Relaxed point defects in BiZrO4 (P-1)

Each is one defect in a periodic cell, named by the atoms that it adds and removes. Nearby atoms may have rearranged, and its site needn't be the most stable one. Unless it was free, the lattice is the bulk crystal's, which may come from another functional.

One Bi vacancy (Bi15O64Zr16, net moment 1 μB), relaxed in r2SCAN:
95
Lattice="10.7395 -0.2106 0.2309 4.843 6.726 7.9651 -15.5843 -8.2814 7.1596" pbc="T T T"
Bi 1.44 -1.185 1.128
Bi 6.725 -1.3 1.172
O -0.043 0.544 1.654
O 5.331 0.495 1.71
O -2.388 -0.985 2.715
O 3.064 -1.183 2.897
O 5.787 -2.053 3.132
O 0.426 -1.916 3.096
Zr 3.715 0.814 3.109
Zr 9.089 0.711 3.189
O 7.385 1.881 3.392
O 2.025 2.044 3.385
O -2.058 -3.024 4.317
O 3.154 -3.404 4.383
Zr -3.665 -1.661 4.507
Zr 1.737 -1.786 4.702
O -0.446 1.047 4.671
O 4.975 1.043 4.711
Zr -8.913 -5.232 4.796
Zr -3.558 -5.523 4.948
O -4.515 -3.681 5.111
O 2.374 0.159 5.07
O 7.769 0.114 5.205
O 0.705 -3.704 5.293
Zr 1.322 2.132 5.284
Zr 6.657 2.138 5.316
O 5.592 3.858 5.546
O 11.042 3.681 5.745
O 5.367 -1.542 5.893
O -7.188 -5.073 6.026
Bi -6.311 -3.177 6.122
O 0.045 -1.318 6.108
O -1.925 -5.095 6.187
Bi -1.095 -3.193 6.27
O -2.534 -1.693 6.518
Bi -1.449 0.293 6.509
O 8.407 2.28 6.525
Bi 3.804 4.346 6.522
O 2.802 -2.103 6.626
O 2.926 2.442 6.568
Bi 9.199 4.229 6.572
O -9.74 -5.839 6.687
Bi 4.049 0.155 6.704
O -4.461 -6.097 6.845
O 7.612 5.526 6.917
O 0.303 1.43 7.148
O 13.022 5.509 7.091
O 5.869 1.518 7.18
O -5.763 -3.208 8.055
O -7.512 -7.233 8.236
O -0.438 -3.273 8.222
O -12.957 -7.254 8.269
O -2.41 0.496 8.419
O 4.39 4.348 8.51
O 9.739 4.162 8.593
Bi -9.181 -5.935 8.682
Bi -3.792 -6.123 8.836
O -8.313 -4.097 8.842
Bi 1.464 -2.115 8.808
O 2.644 0.229 8.771
O -2.905 -4.327 8.942
Bi 6.472 1.336 9.143
Bi 1.051 1.497 9.147
O 1.878 3.398 9.194
O 5.3 -0.34 9.346
O 7.262 3.24 9.322
O 0.033 -0.353 9.421
O -10.996 -5.449 9.698
O -5.582 -5.568 9.854
Zr -6.404 -3.632 9.887
Zr -1.298 -3.831 10.079
O 4.683 2.001 10.221
O -0.7 2.051 10.173
O -7.646 -1.804 10.289
Zr 3.637 3.699 10.384
Zr 8.978 3.581 10.496
O -2.231 -1.97 10.605
Zr -1.632 -0.067 10.625
O 0.484 -2.862 10.737
Zr 3.788 -0.034 10.716
O -3.292 1.202 10.798
O -5.016 -2.698 10.901
O 2.152 1.346 11.048
O -7.514 -4.03 11.824
O -2.122 -4.146 12.016
Zr -8.998 -2.464 12.101
Zr -3.625 -2.561 12.244
O -5.757 0.395 12.159
O -0.443 0.19 12.291
O 2.337 -0.711 12.699
O -3.051 -0.548 12.694
O 0.035 -2.289 13.671
O -5.267 -2.219 13.674
Bi -6.7 -0.456 14.107
Bi -1.445 -0.557 14.222
